Relaxed crystal structures

K2CuVTe4 (Fddd), relaxed in r2SCAN+rVV10:
{"group": "Fddd", "origin": 2, "cell": {"a": 5.869, "b": 13.991, "c": 25.339}, "sites": [["V", "8a", 0.125, 0.125, 0.125], ["Cu", "8b", 0.625, 0.125, 0.125], ["K", "16g", 0.125, 0.125, 0.4413], ["Te", "32h", 0.8818, 0.2276, 0.1838]]}

Ca2CuSbTe (P63/mmc), relaxed in r2SCAN+rVV10:
{"group": "P6_3/mmc", "cell": {"a": 4.437, "c": 15.549}, "sites": [["Te", "2a", 0, 0, 0], ["Ca", "4f", "1/3", "2/3", 0.1186], ["Cu", "2b", 0, 0, 0.25], ["Sb", "2d", "1/3", "2/3", 0.75]]}

K3CuTe2 (R-3c), relaxed in r2SCAN+rVV10:
{"group": "R-3c", "cell": {"a": 9.38, "c": 18.767}, "sites": [["Cu", "6b", 0, 0, 0], ["Te", "12c", 0, 0, 0.1289], ["K", "18e", 0.2879, 0, 0.25]]}

ScRuCuTe (F-43m), relaxed in r2SCAN+rVV10:
{"group": "F-43m", "cell": {"a": 6.397}, "sites": [["Te", "4a", 0, 0, 0], ["Sc", "4b", 0.5, 0.5, 0.5], ["Ru", "4c", 0.25, 0.25, 0.25], ["Cu", "4d", 0.75, 0.75, 0.75]]}

Cu2MoTe4 (I-42m), relaxed in r2SCAN+rVV10:
{"group": "I-42m", "cell": {"a": 5.726, "c": 11.769}, "sites": [["Mo", "2a", 0, 0, 0], ["Cu", "4c", 0, 0.5, 0], ["Te", "8i", 0.2514, 0.2514, 0.1331]]}

CsCuMoTe4 (I-4), relaxed in r2SCAN+rVV10:
{"group": "I-4", "cell": {"a": 9.052, "c": 5.751}, "sites": [["Mo", "2a", 0, 0, 0], ["Cu", "2b", 0, 0, 0.5], ["Cs", "2c", 0, 0.5, 0.25], ["Te", "8g", 0.2069, 0.1087, 0.2454]]}

RbCuWTe4 (I-4), relaxed in r2SCAN+rVV10:
{"group": "I-4", "cell": {"a": 8.979, "c": 5.746}, "sites": [["W", "2a", 0, 0, 0], ["Cu", "2b", 0, 0, 0.5], ["Rb", "2c", 0, 0.5, 0.25], ["Te", "8g", 0.2083, 0.1115, 0.245]]}

AgCuWTe4 (I222), relaxed in r2SCAN+rVV10:
{"group": "I222", "cell": {"a": 5.776, "b": 6.086, "c": 11.754}, "sites": [["W", "2a", 0, 0, 0], ["Cu", "2b", 0.5, 0, 0], ["Ag", "2d", 0, 0.5, 0], ["Te", "8k", 0.2538, 0.2273, 0.1371]]}

Cu8WMo3Te16 (P-4m2), relaxed in r2SCAN+rVV10:
{"group": "P-4m2", "cell": {"a": 8.098, "c": 11.794}, "sites": [["W", "1a", 0, 0, 0], ["Mo", "1b", 0.5, 0.5, 0], ["Mo", "2g", 0, 0.5, 0.5002], ["Cu", "4h", 0.2498, 0.2498, 0], ["Cu", "4i", 0.25, 0.25, 0.5], ["Te", "4j", 0.251, 0, 0.1336], ["Te", "4k", 0.7514, 0.5, 0.1327], ["Te", "4j", 0.7511, 0, 0.6327], ["Te", "4k", 0.2517, 0.5, 0.6328]]}

Cu2MoTe4 (I-42m), relaxed in r2SCANh:
{"group": "I-42m", "cell": {"a": 5.788, "c": 12.138}, "sites": [["Mo", "2a", 0, 0, 0], ["Cu", "4c", 0, 0.5, 0], ["Te", "8i", 0.248, 0.248, 0.128]]}
